Relaxed structures: Fm-3m Cu(111) on R-3m RbTmO2(0001)

7 cells of Cu(111) on 4 of RbTmO2(0001), with [12-3] along [1-210]; the film is strained by +1.9% and +1.9% in the plane and −1.2% along its normal. The learned potential PET-MAD placed the film on the substrate, for up to three pairs of terminations. DFT then relaxed up to 6 Å on each side of the interface, with the rest of the substrate held and the rest of the film rigid, and the same atoms of each slab alone.

The interface (Cu42O24Rb12Tm12), relaxed in r2SCAN+rVV10:
90
Lattice="-6.8065 0 0 3.4033 -5.8946 0 0 0 46.08" pbc="T T F"
Rb -1.828 -3.022 6.8
Rb -3.53 -0.075 6.8
O -0.064 -3.964 8.648
O -1.765 -1.016 8.648
O -3.363 -3.903 8.753
O -5.065 -0.956 8.753
Tm 1.707 -4.907 9.76
Tm 0.005 -1.96 9.76
Tm -1.715 -4.917 9.907
Tm -3.417 -1.97 9.907
O 1.664 -2.966 10.999
O -0.038 -0.019 10.999
O 0.022 -5.878 11.051
O -1.68 -2.93 11.051
Rb -3.403 -3.93 13.103
Rb 0 -3.93 13.103
Rb -5.105 -0.982 13.103
Rb -1.702 -0.982 13.103
O -1.702 -4.912 15.21
O 1.702 -4.912 15.21
O -3.403 -1.965 15.21
O 0 -1.965 15.21
Tm -1.702 -2.947 16.333
Tm 1.702 -2.947 16.333
Tm -3.403 0 16.333
Tm 0 0 16.333
O -3.403 -3.93 17.457
O 0 -3.93 17.457
O -5.105 -0.982 17.457
O -1.702 -0.982 17.457
Rb -1.702 -4.912 19.564
Rb 1.702 -4.912 19.564
Rb -3.403 -1.965 19.564
Rb 0 -1.965 19.564
O -1.728 -2.963 21.623
O -3.429 -0.015 21.624
O -3.376 -5.88 21.674
O -5.078 -2.932 21.673
Tm 0.005 -3.928 22.736
Tm -1.697 -0.98 22.736
Tm -3.416 -3.938 22.864
Tm -5.118 -0.991 22.866
O 1.654 -4.94 23.812
O -0.048 -1.994 23.814
O -1.648 -4.882 23.905
O -3.35 -1.934 23.905
Rb 0.106 -5.833 25.839
Rb -1.605 -2.895 25.839
Cu -0.358 -5.425 29.245
Cu 2.074 -4.584 29.216
Cu -2.3 -3.745 29.237
Cu 0.13 -2.903 29.226
Cu -4.242 -2.058 29.218
Cu -1.816 -1.217 29.234
Cu -6.19 -0.374 29.212
Cu -1.823 -5.154 31.237
Cu 0.615 -4.308 31.236
Cu -3.767 -3.466 31.232
Cu -1.33 -2.626 31.238
Cu -5.709 -1.78 31.227
Cu -3.278 -0.945 31.238
Cu -0.845 -0.096 31.229
Cu -0.371 -1.507 33.249
Cu 1.088 -5.72 33.25
Cu -3.29 -4.877 33.251
Cu -0.857 -4.037 33.252
Cu 1.573 -3.191 33.25
Cu -2.802 -2.353 33.252
Cu -4.747 -0.668 33.252
Cu -0.377 -5.433 35.276
Cu 2.054 -4.591 35.276
Cu -2.321 -3.749 35.276
Cu 0.11 -2.907 35.276
Cu -4.266 -2.065 35.276
Cu -1.835 -1.222 35.276
Cu -6.211 -0.38 35.276
Cu -1.84 -5.157 37.285
Cu 0.59 -4.315 37.285
Cu -3.785 -3.473 37.285
Cu -1.354 -2.631 37.285
Cu -5.73 -1.789 37.285
Cu -3.299 -0.947 37.285
Cu -0.868 -0.105 37.285
Cu 1.078 -5.716 39.284
Cu -3.298 -4.874 39.284
Cu -0.867 -4.032 39.284
Cu 1.564 -3.19 39.284
Cu -2.812 -2.348 39.284
Cu -0.381 -1.506 39.284
Cu -4.756 -0.664 39.284

The strained slab of Fm-3m Cu(111) alone (Cu42), relaxed in r2SCAN+rVV10:
42
Lattice="-6.8065 0 0 3.4033 -5.8946 0 0 0 23.04" pbc="T T F"
Cu -0.363 -5.435 6.51
Cu 2.068 -4.593 6.51
Cu -2.308 -3.751 6.51
Cu 0.123 -2.908 6.51
Cu -4.253 -2.066 6.51
Cu -1.822 -1.224 6.51
Cu -6.197 -0.382 6.51
Cu -1.822 -5.153 8.507
Cu 0.609 -4.311 8.507
Cu -3.767 -3.469 8.507
Cu -1.336 -2.627 8.507
Cu -5.712 -1.785 8.507
Cu -3.281 -0.943 8.507
Cu -0.85 -0.1 8.507
Cu 1.093 -5.713 10.514
Cu -3.282 -4.871 10.514
Cu -0.851 -4.029 10.514
Cu 1.58 -3.187 10.514
Cu -2.796 -2.345 10.514
Cu -0.365 -1.503 10.514
Cu -4.741 -0.66 10.514
Cu -0.364 -5.43 12.522
Cu 2.067 -4.588 12.522
Cu -2.309 -3.746 12.522
Cu 0.122 -2.904 12.522
Cu -4.254 -2.061 12.522
Cu -1.823 -1.219 12.522
Cu -6.199 -0.377 12.522
Cu -1.828 -5.154 14.531
Cu 0.603 -4.312 14.531
Cu -3.773 -3.47 14.531
Cu -1.342 -2.628 14.531
Cu -5.718 -1.786 14.531
Cu -3.287 -0.944 14.531
Cu -0.856 -0.102 14.531
Cu 1.09 -5.713 16.53
Cu -3.286 -4.871 16.53
Cu -0.855 -4.029 16.53
Cu 1.576 -3.187 16.53
Cu -2.8 -2.345 16.53
Cu -0.369 -1.502 16.53
Cu -4.744 -0.66 16.53
